Relaxed structures from a DFT study of an adatom of P on free-standing monolayer 2H-MoSe2

They can include metastable forms and reference structures, such as a clean host or a free molecule. Learned potentials proposed many of the starting structures, and made any amorphous part.

A slab (Mo36PSe72, net moment 1 μB), relaxed in r2SCAN+rVV10:
109
Lattice="19.822 0 0 -9.911 17.1663 0 0 0 19" pbc="T T F"
Se 0.004 1.931 6.878
Se 3.307 1.907 6.917
Se 6.61 1.904 6.93
Se 9.91 1.905 6.93
Se 13.213 1.906 6.92
Se 16.514 1.927 6.881
Se -1.652 4.777 6.919
Se 1.655 4.776 6.92
Se 4.957 4.768 6.926
Se 8.26 4.765 6.928
Se 11.563 4.768 6.927
Se 14.864 4.775 6.92
Se -3.304 7.635 6.929
Se 0 7.635 6.927
Se 3.302 7.63 6.927
Se 6.606 7.626 6.925
Se 9.914 7.626 6.925
Se 13.217 7.63 6.929
Se -4.952 10.491 6.932
Se -1.652 10.492 6.935
Se 1.648 10.491 6.93
Se 4.95 10.485 6.922
Se 8.26 10.484 6.909
Se 11.569 10.485 6.923
Se -6.598 13.349 6.924
Se 3.295 13.349 6.923
Se 6.58 13.337 6.883
Se 9.937 13.338 6.888
Se -3.302 13.351 6.936
Se -0.002 13.351 6.936
Se -8.247 16.206 6.901
Se -4.949 16.21 6.926
Se -1.651 16.21 6.935
Se 1.646 16.21 6.925
Se 4.945 16.208 6.9
Se 8.259 16.215 6.884
Mo 0.003 0.031 8.534
Mo 16.515 0.027 8.537
Mo 8.255 14.277 8.524
Mo 6.607 -0.001 8.589
Mo 9.913 -0.002 8.589
Mo 18.172 2.846 8.557
Mo 1.643 2.858 8.566
Mo 4.954 2.86 8.581
Mo 8.26 2.86 8.587
Mo 11.566 2.86 8.582
Mo 14.878 2.86 8.567
Mo -3.306 5.723 8.579
Mo 0.002 5.724 8.578
Mo 3.304 5.721 8.582
Mo 6.608 5.721 8.584
Mo 9.911 5.721 8.585
Mo 13.215 5.72 8.584
Mo -4.955 8.584 8.589
Mo -1.652 8.583 8.589
Mo 1.652 8.584 8.587
Mo 4.956 8.582 8.582
Mo 8.259 8.584 8.577
Mo 11.564 8.582 8.584
Mo -6.607 11.446 8.585
Mo -3.304 11.444 8.593
Mo 0.001 11.444 8.592
Mo 3.303 11.445 8.583
Mo 6.613 11.448 8.564
Mo 9.906 11.446 8.565
Mo -4.958 14.307 8.588
Mo -1.652 14.305 8.594
Mo 1.654 14.308 8.587
Mo 4.962 14.302 8.566
Mo 11.56 14.302 8.569
Mo -6.609 17.163 8.571
Mo 3.306 17.16 8.571
P 8.272 16.163 10.004
Se -0.011 1.89 10.223
Se 3.293 1.904 10.229
Se 6.604 1.908 10.243
Se 9.916 1.908 10.243
Se 13.227 1.902 10.229
Se 16.531 1.89 10.222
Se -1.651 4.752 10.225
Se 1.648 4.76 10.233
Se 4.954 4.766 10.24
Se 8.26 4.768 10.243
Se 11.565 4.766 10.241
Se 14.871 4.76 10.235
Se -3.303 7.625 10.244
Se 0.001 7.625 10.243
Se 3.306 7.628 10.242
Se 6.609 7.631 10.239
Se 9.909 7.631 10.239
Se 13.213 7.628 10.243
Se -4.959 10.491 10.247
Se -1.651 10.488 10.249
Se 1.656 10.491 10.246
Se 4.966 10.497 10.232
Se 8.259 10.496 10.229
Se 11.553 10.497 10.234
Se -6.618 13.356 10.24
Se -3.307 13.353 10.249
Se 0.005 13.353 10.249
Se 3.316 13.356 10.237
Se 6.625 13.365 10.22
Se 9.892 13.365 10.218
Se -8.286 16.221 10.217
Se -4.966 16.216 10.242
Se -1.651 16.214 10.249
Se 1.662 16.215 10.243
Se 4.983 16.218 10.217
Se 8.273 16.16 12.122

A slab (Mo36PSe72, net moment 1 μB), relaxed in HSE06:
109
Lattice="19.6876 0 0 -9.8438 17.05 0 0 0 19" pbc="T T F"
Se 0.003 1.916 6.882
Se 3.283 1.895 6.914
Se 6.564 1.893 6.922
Se 9.844 1.893 6.922
Se 13.126 1.894 6.917
Se 16.404 1.91 6.887
Se -1.641 4.742 6.916
Se 1.643 4.742 6.915
Se 4.923 4.736 6.919
Se 8.204 4.734 6.921
Se 11.485 4.735 6.92
Se 14.764 4.741 6.916
Se -3.281 7.582 6.921
Se 0 7.582 6.92
Se 3.28 7.578 6.92
Se 6.562 7.575 6.917
Se 9.846 7.575 6.918
Se 13.127 7.578 6.921
Se -4.919 10.42 6.923
Se -1.641 10.421 6.925
Se 1.638 10.42 6.921
Se 4.917 10.415 6.915
Se 8.204 10.414 6.906
Se 11.49 10.415 6.916
Se 6.536 13.247 6.882
Se 9.868 13.248 6.887
Se -6.556 13.26 6.918
Se -3.28 13.262 6.926
Se -0.002 13.262 6.926
Se 3.274 13.26 6.917
Se -8.192 16.099 6.902
Se -4.917 16.101 6.92
Se -1.64 16.102 6.926
Se 1.637 16.101 6.919
Se 4.914 16.101 6.903
Se 8.202 16.107 6.894
Mo 0.005 0.031 8.534
Mo 16.402 0.026 8.54
Mo 8.198 14.177 8.52
Mo 3.281 -0.001 8.561
Mo 6.562 0 8.574
Mo 9.845 -0.001 8.574
Mo 1.633 2.84 8.558
Mo 4.921 2.842 8.568
Mo 8.204 2.841 8.572
Mo 11.487 2.841 8.569
Mo 14.776 2.842 8.56
Mo 18.05 2.831 8.551
Mo -3.283 5.685 8.567
Mo 0.002 5.685 8.566
Mo 3.282 5.683 8.569
Mo 6.563 5.682 8.569
Mo 9.845 5.682 8.57
Mo 13.126 5.682 8.57
Mo -4.922 8.526 8.573
Mo -1.64 8.525 8.573
Mo 1.641 8.526 8.571
Mo 4.922 8.524 8.568
Mo 8.203 8.525 8.564
Mo 11.485 8.524 8.569
Mo -6.562 11.368 8.57
Mo -3.282 11.367 8.576
Mo 0.001 11.367 8.575
Mo 3.281 11.367 8.568
Mo 6.565 11.369 8.554
Mo 9.841 11.367 8.554
Mo -4.924 14.21 8.573
Mo -1.641 14.209 8.577
Mo 1.642 14.211 8.572
Mo 4.928 14.204 8.557
Mo 11.481 14.206 8.559
Mo 3.283 17.045 8.563
P 8.222 16.047 9.996
Se -0.008 1.883 10.21
Se 3.274 1.893 10.212
Se 6.56 1.896 10.221
Se 9.847 1.895 10.222
Se 13.134 1.892 10.212
Se 16.418 1.884 10.21
Se -1.64 4.726 10.208
Se 1.638 4.731 10.214
Se 4.921 4.735 10.219
Se 8.204 4.736 10.221
Se 11.486 4.735 10.22
Se 14.769 4.732 10.217
Se -3.281 7.576 10.221
Se 0.001 7.576 10.221
Se 3.283 7.577 10.219
Se 6.564 7.579 10.217
Se 9.842 7.579 10.218
Se 13.124 7.577 10.221
Se -4.925 10.42 10.223
Se -1.64 10.419 10.225
Se 1.644 10.42 10.222
Se 4.929 10.424 10.212
Se 8.203 10.423 10.209
Se 11.477 10.424 10.214
Se -6.571 13.265 10.218
Se -3.284 13.263 10.225
Se 0.003 13.262 10.225
Se 3.291 13.264 10.216
Se 6.577 13.27 10.204
Se 9.828 13.27 10.203
Se -8.222 16.11 10.203
Se -4.929 16.106 10.221
Se -1.64 16.105 10.225
Se 1.647 16.104 10.222
Se 4.941 16.106 10.204
Se 8.219 16.034 12.118

A slab (Mo36PSe72, charge +1, net moment 2 μB), relaxed in rev-vdW-DF2:
109
Lattice="19.8217 0 0 -9.9108 17.1661 0 0 0 19" pbc="T T F"
Se 13.213 1.909 6.75
Se 8.261 4.769 6.75
Se 11.563 4.768 6.749
Se 14.864 4.769 6.75
Se 9.911 7.627 6.75
Se 13.214 7.627 6.75
Se -0.009 1.914 6.755
Se 3.312 1.914 6.755
Se 6.611 1.909 6.757
Se 9.912 1.909 6.75
Se 16.514 1.91 6.757
Se -1.656 4.77 6.754
Se 1.652 4.761 6.763
Se 4.959 4.77 6.754
Se -3.304 7.629 6.752
Se 0 7.627 6.754
Se 3.304 7.627 6.754
Se 6.608 7.629 6.752
Se -4.956 10.486 6.754
Se -1.654 10.491 6.754
Se 1.652 10.49 6.754
Se 4.958 10.491 6.754
Se 8.259 10.486 6.754
Se 11.563 10.486 6.757
Se -6.606 13.341 6.755
Se 9.91 13.34 6.755
Se -3.31 13.355 6.764
Se -0.002 13.353 6.754
Se 3.305 13.353 6.754
Se 6.614 13.355 6.763
Se -8.259 16.212 6.813
Se -4.945 16.217 6.755
Se -1.648 16.215 6.755
Se 1.652 16.213 6.752
Se 4.952 16.215 6.754
Se 8.249 16.217 6.755
Mo 3.354 0.03 8.439
Mo 6.615 0.001 8.433
Mo 9.913 0.003 8.426
Mo 13.212 0.003 8.426
Mo 16.51 0.001 8.433
Mo 19.771 0.029 8.439
Mo 1.652 2.846 8.438
Mo -1.657 2.867 8.433
Mo 4.961 2.867 8.433
Mo 8.264 2.864 8.426
Mo 11.563 2.863 8.424
Mo 14.861 2.864 8.426
Mo -0.004 5.72 8.429
Mo 3.307 5.72 8.43
Mo 6.611 5.722 8.426
Mo 9.912 5.721 8.424
Mo 13.213 5.721 8.424
Mo 16.514 5.722 8.426
Mo -1.653 8.582 8.427
Mo 1.652 8.581 8.427
Mo 4.957 8.582 8.426
Mo 8.261 8.579 8.426
Mo 11.563 8.577 8.426
Mo 14.865 8.579 8.426
Mo -6.604 11.436 8.433
Mo -3.307 11.442 8.43
Mo -0.002 11.445 8.427
Mo 3.305 11.445 8.427
Mo 6.611 11.442 8.429
Mo 9.908 11.436 8.433
Mo 11.562 14.247 8.439
Mo -4.968 14.313 8.438
Mo -1.652 14.309 8.43
Mo 1.652 14.307 8.427
Mo 4.955 14.309 8.429
Mo 8.272 14.313 8.438
Se -8.259 16.213 10.022
Se -0.016 1.929 10.118
Se 3.32 1.929 10.118
Se 6.62 1.914 10.104
Se 9.915 1.91 10.1
Se 13.21 1.91 10.1
Se 16.506 1.914 10.103
Se -1.659 4.777 10.104
Se 1.652 4.768 10.102
Se 4.963 4.777 10.104
Se 8.264 4.771 10.1
Se 11.563 4.768 10.098
Se 14.862 4.77 10.1
Se -3.305 7.629 10.1
Se -0.001 7.63 10.101
Se 3.304 7.63 10.101
Se 6.608 7.629 10.1
Se 9.911 7.624 10.1
Se 13.214 7.624 10.1
Se -4.952 10.479 10.104
Se -1.651 10.489 10.101
Se 1.652 10.49 10.099
Se 4.955 10.49 10.101
Se 8.255 10.479 10.104
Se 11.563 10.476 10.104
Se -6.597 13.327 10.118
Se 9.9 13.327 10.118
Se -3.304 13.352 10.102
Se 0.001 13.352 10.101
Se 3.303 13.352 10.101
Se 6.607 13.352 10.101
Se -4.929 16.216 10.118
Se -1.64 16.215 10.104
Se 1.652 16.214 10.1
Se 4.944 16.215 10.104
Se 8.232 16.216 10.118
P -8.258 16.213 12.251

A slab (Mo36PSe72, net moment 1 μB), relaxed in rev-vdW-DF2:
109
Lattice="19.8217 0 0 -9.9108 17.1661 0 0 0 19" pbc="T T F"
Se 0.005 1.915 6.766
Se 3.303 1.907 6.778
Se 6.608 1.907 6.776
Se 9.91 1.907 6.775
Se 13.214 1.909 6.775
Se 16.514 1.924 6.754
Se -1.651 4.768 6.781
Se 1.653 4.773 6.776
Se 4.956 4.769 6.776
Se 8.259 4.769 6.776
Se 11.563 4.77 6.775
Se 14.866 4.774 6.775
Se -3.303 7.63 6.779
Se 0 7.63 6.78
Se 3.302 7.63 6.778
Se 6.607 7.629 6.775
Se 9.912 7.629 6.775
Se 13.216 7.631 6.778
Se -4.954 10.491 6.78
Se -1.652 10.491 6.782
Se 1.651 10.491 6.78
Se 4.952 10.487 6.775
Se 8.26 10.49 6.775
Se 11.567 10.488 6.776
Se 6.596 13.34 6.759
Se 9.925 13.34 6.754
Se -6.607 13.353 6.782
Se -3.303 13.351 6.78
Se -0.001 13.351 6.78
Se 3.303 13.352 6.78
Se -8.25 16.213 6.767
Se -4.951 16.211 6.776
Se -1.652 16.211 6.778
Se 1.647 16.211 6.775
Se 4.94 16.209 6.76
Se 8.262 16.215 6.799
Mo 0.035 0.022 8.446
Mo 6.608 0.001 8.45
Mo 9.91 0.001 8.449
Mo 16.481 0.035 8.425
Mo 18.168 2.85 8.447
Mo 1.648 2.867 8.447
Mo 4.957 2.862 8.448
Mo 8.259 2.861 8.448
Mo 11.562 2.863 8.447
Mo 14.871 2.865 8.444
Mo 3.304 5.722 8.45
Mo 6.607 5.723 8.448
Mo 9.911 5.723 8.448
Mo 13.214 5.723 8.449
Mo 4.956 8.582 8.449
Mo 8.26 8.582 8.447
Mo 11.563 8.582 8.449
Mo 6.604 11.442 8.445
Mo 9.916 11.447 8.445
Mo 4.963 14.309 8.445
Mo 8.269 14.256 8.423
Mo 11.552 14.309 8.447
Mo -6.603 17.161 8.448
Mo 3.299 17.164 8.444
Mo -3.305 5.722 8.45
Mo 0.003 5.722 8.452
Mo -4.955 8.584 8.452
Mo -1.652 8.583 8.453
Mo 1.651 8.584 8.453
Mo -6.608 11.443 8.451
Mo -3.304 11.445 8.454
Mo 0.001 11.445 8.454
Mo 3.304 11.443 8.451
Mo -4.954 14.308 8.452
Mo -1.652 14.305 8.453
Mo 1.651 14.307 8.451
Se 0.005 1.914 10.128
Se 3.304 1.908 10.118
Se 6.608 1.909 10.121
Se 9.912 1.909 10.121
Se 13.214 1.909 10.116
Se 16.514 1.905 10.125
Se -1.653 4.761 10.12
Se 1.654 4.771 10.125
Se 4.957 4.769 10.121
Se 8.26 4.769 10.12
Se 11.562 4.768 10.121
Se 14.865 4.768 10.121
Se -3.304 7.628 10.125
Se 0 7.628 10.126
Se 3.305 7.629 10.123
Se 6.609 7.629 10.121
Se 9.91 7.629 10.121
Se 13.214 7.629 10.123
Se -4.957 10.491 10.125
Se -1.652 10.49 10.126
Se 1.653 10.491 10.126
Se 4.957 10.489 10.122
Se 8.26 10.49 10.117
Se 11.561 10.49 10.122
Se 6.614 13.346 10.118
Se -6.614 13.354 10.12
Se -3.304 13.352 10.126
Se 0.001 13.353 10.126
Se 3.31 13.355 10.119
Se 9.905 13.35 10.124
Se -8.25 16.215 10.127
Se -4.952 16.214 10.125
Se -1.651 16.214 10.123
Se 1.651 16.215 10.122
Se 4.952 16.221 10.118
Se 8.248 16.205 10.062
P 8.334 16.234 12.246

A slab (Mo36PSe72, charge -1), relaxed in rev-vdW-DF2:
109
Lattice="19.8217 0 0 -9.9108 17.1661 0 0 0 19" pbc="T T F"
Se 0.001 1.907 6.793
Se 3.324 1.897 6.764
Se 6.613 1.903 6.8
Se 9.911 1.904 6.808
Se 13.209 1.903 6.799
Se 16.498 1.898 6.764
Se -1.653 4.791 6.764
Se 1.654 4.79 6.764
Se 4.952 4.766 6.798
Se 8.259 4.766 6.803
Se 11.563 4.766 6.803
Se 14.87 4.766 6.797
Se -3.302 7.637 6.799
Se 0 7.632 6.803
Se 3.302 7.636 6.799
Se 6.605 7.63 6.803
Se 9.911 7.629 6.805
Se 13.216 7.63 6.803
Se -4.952 10.492 6.807
Se -1.65 10.494 6.807
Se 1.65 10.494 6.807
Se 4.952 10.492 6.807
Se 8.257 10.491 6.803
Se 11.565 10.491 6.803
Se -6.6 13.349 6.8
Se 6.6 13.349 6.799
Se -3.3 13.351 6.808
Se 0 13.351 6.811
Se 3.3 13.351 6.807
Se 9.911 13.355 6.798
Se -8.24 16.2 6.764
Se -4.953 16.211 6.804
Se -1.65 16.209 6.808
Se 1.65 16.209 6.807
Se 4.953 16.211 6.803
Se 8.241 16.2 6.764
Mo 1.693 2.884 8.422
Mo 18.13 2.884 8.422
Mo 9.911 17.119 8.422
Mo 3.292 0.007 8.459
Mo 6.61 0 8.476
Mo 13.212 0 8.475
Mo 16.53 0.007 8.458
Mo 4.952 2.85 8.462
Mo 8.258 2.86 8.476
Mo 11.564 2.86 8.476
Mo 14.87 2.85 8.461
Mo -3.292 5.724 8.461
Mo 0 5.709 8.458
Mo 3.292 5.724 8.462
Mo 6.606 5.721 8.471
Mo 9.911 5.72 8.476
Mo 13.216 5.721 8.471
Mo -4.954 8.583 8.476
Mo -1.653 8.585 8.475
Mo 1.653 8.585 8.475
Mo 4.954 8.583 8.476
Mo 8.258 8.584 8.476
Mo 11.564 8.584 8.475
Mo -6.606 11.446 8.476
Mo -3.301 11.446 8.481
Mo 0 11.444 8.482
Mo 3.301 11.446 8.481
Mo 6.607 11.446 8.476
Mo 9.911 11.446 8.471
Mo -8.251 14.314 8.462
Mo -4.954 14.303 8.476
Mo -1.652 14.305 8.482
Mo 1.652 14.305 8.482
Mo 4.954 14.303 8.475
Mo 8.251 14.313 8.462
Mo 0 17.163 8.481
Se 0.001 1.907 10.111
Se 3.283 1.915 10.137
Se 6.599 1.908 10.146
Se 9.911 1.908 10.149
Se 13.223 1.908 10.145
Se 16.54 1.915 10.136
Se -1.648 4.746 10.136
Se 1.648 4.746 10.136
Se 4.945 4.762 10.134
Se 8.255 4.768 10.146
Se 11.567 4.768 10.146
Se 14.877 4.762 10.134
Se -3.3 7.621 10.145
Se 0 7.612 10.139
Se 3.3 7.622 10.145
Se 6.605 7.626 10.146
Se 9.911 7.629 10.147
Se 13.217 7.626 10.146
Se -4.956 10.49 10.149
Se 4.956 10.49 10.149
Se 8.261 10.494 10.146
Se 11.561 10.494 10.146
Se -6.612 13.358 10.145
Se 6.612 13.358 10.145
Se 9.911 13.364 10.134
Se -8.277 16.227 10.137
Se -4.97 16.221 10.139
Se 4.97 16.221 10.139
Se 8.277 16.227 10.136
Se -1.651 10.487 10.153
Se 1.651 10.487 10.153
Se -3.306 13.353 10.153
Se 0 13.351 10.154
Se 3.306 13.353 10.153
Se -1.655 16.213 10.154
Se 1.655 16.213 10.153
P 0.002 1.906 12.236
